Relaxed surfaces of MgTePt (F-43m)

Miller indices refer to the conventional cell with roughly a = 6.4 Å. A slab's termination, or an adsorbate's site, needn't be the most stable one. Unless it was free, the lattice is the bulk crystal's, which may come from another functional.

A (110) slab (7 Mg, 7 Pt and 7 Te atoms), relaxed in r2SCAN+rVV10:
21
Lattice="4.4766 0 0 0 6.3309 0 0 0 27.7499" pbc="T T F"
Te 0 3.248 7.019
Mg 0 0.14 7.307
Pt 2.238 1.647 7.401
Mg 2.238 3.201 9.424
Te 2.238 6.294 9.38
Pt 0 4.713 9.451
Pt 2.238 1.528 11.633
Te 0 3.112 11.635
Mg 0 6.282 11.641
Mg 2.238 3.105 13.875
Pt 0 4.685 13.875
Te 2.238 6.272 13.875
Pt 2.238 1.528 16.117
Te 0 3.112 16.115
Mg 0 6.282 16.109
Mg 2.238 3.201 18.326
Pt 0 4.713 18.299
Te 2.238 6.294 18.37
Pt 2.238 1.647 20.349
Mg 0 0.14 20.443
Te 0 3.248 20.731

A (100) slab (10 Mg, 10 Pt and 10 Te atoms), relaxed in r2SCAN+rVV10:
30
Lattice="6.3309 0 0 0 6.3309 0 0 0 30.1473" pbc="T T F"
Pt 1.583 4.748 7.823
Te 3.307 0.141 8.575
Te 6.19 3.025 8.575
Mg 6.295 0.036 8.927
Mg 3.202 3.13 8.927
Pt 1.583 1.583 10.395
Pt 4.748 4.748 10.397
Mg 0.006 3.171 11.854
Te 3.16 3.17 11.942
Te 0.005 6.327 11.942
Mg 3.16 6.325 11.854
Pt 4.748 1.583 13.498
Pt 1.583 4.748 13.512
Te 3.168 0 15.074
Mg 6.328 0 15.074
Mg 3.168 3.165 15.074
Te 6.328 3.165 15.074
Pt 1.583 1.583 16.635
Pt 4.748 4.748 16.649
Te 0.005 0.004 18.205
Te 3.16 3.161 18.205
Mg 3.16 0.005 18.293
Mg 0.006 3.16 18.293
Pt 4.748 1.583 19.751
Pt 1.583 4.748 19.752
Mg 3.202 3.201 21.22
Mg 6.295 6.295 21.22
Te 6.19 3.306 21.573
Te 3.307 6.19 21.573
Pt 1.583 1.583 22.324

A (331) slab (10 Mg, 10 Pt and 10 Te atoms), relaxed in r2SCAN+rVV10 with the first 12 atoms held:
30
Lattice="4.4766 0 0 2.2383 9.7566 0 0 0 28.1179" pbc="T T F"
Te 4.477 4.108 11.517
Pt 2.238 2.568 11.88
Mg 4.477 1.027 12.243
Te 2.238 7.703 12.97
Pt 4.477 6.162 13.333
Mg 2.238 4.622 13.696
Te 2.238 1.541 14.422
Pt 0 0 14.785
Mg 4.477 8.216 15.148
Te 4.477 5.135 15.874
Pt 2.238 3.595 16.238
Mg 4.477 2.054 16.601
Te 4.477 3.04 7.128
Pt 2.238 1.691 7.825
Mg 4.477 0.199 8.041
Te 2.238 6.734 8.51
Pt 4.477 5.14 9.034
Mg 2.238 3.763 9.342
Te 2.238 0.486 10.131
Pt 2.238 8.722 10.462
Mg 4.477 7.159 10.703
Te 2.238 8.754 17.344
Pt 4.477 7.218 17.659
Mg 2.238 5.746 17.944
Te 2.238 2.537 18.762
Pt 4.477 1.012 19.147
Mg 4.477 9.257 19.646
Pt 2.238 4.691 20.253
Te 4.477 6.292 20.34
Mg 4.477 3.253 20.595

A (111) slab (4 Mg, 4 Pt and 4 Te atoms), relaxed in r2SCAN+rVV10 with the first 6 atoms held:
12
Lattice="4.4766 0 0 -2.2383 3.8769 0 0 0 27.1131" pbc="T T F"
Te 2.238 1.292 10.815
Pt 0 0 11.729
Mg 0 2.585 12.643
Te 0 0 14.47
Pt 0 2.585 15.384
Mg 2.238 1.292 16.298
Te 0 2.585 7.212
Pt 2.238 1.292 8.143
Mg 0 0 8.888
Te 0 2.585 18.116
Pt 2.238 1.292 19.007
Mg 0 0 19.9

A (210) slab (10 Mg, 10 Pt and 10 Te atoms), relaxed in r2SCAN+rVV10 with the first 12 atoms held:
30
Lattice="6.3309 0 0 -3.1655 7.0782 0 0 0 27.7686" pbc="T T F"
Mg 0 1.416 11.407
Te 3.165 1.416 11.407
Pt 1.583 6.37 12.115
Te 0 4.247 12.823
Mg 3.165 4.247 12.823
Pt 1.583 2.123 13.53
Te 0 0 14.238
Mg 3.165 0 14.238
Pt -1.583 4.955 14.946
Mg 0 2.831 15.654
Te 3.165 2.831 15.654
Pt 4.748 0.708 16.362
Te 3.126 0.007 7.139
Mg 6.02 0.119 7.516
Pt 1.569 4.982 8.133
Te -0.067 2.866 8.44
Mg 3.122 2.763 8.544
Pt 1.515 0.715 9.372
Te 3.199 5.613 10.028
Mg -0.063 5.71 10.006
Pt -1.571 3.518 10.707
Mg 3.08 5.608 17.03
Te -0.025 5.709 17.055
Pt 1.539 3.535 17.692
Mg 3.007 1.393 18.398
Te -0.068 1.441 18.605
Pt -1.699 6.331 18.956
Mg -0.028 4.409 19.715
Pt 4.506 2.633 20.035
Te 2.88 4.583 20.11
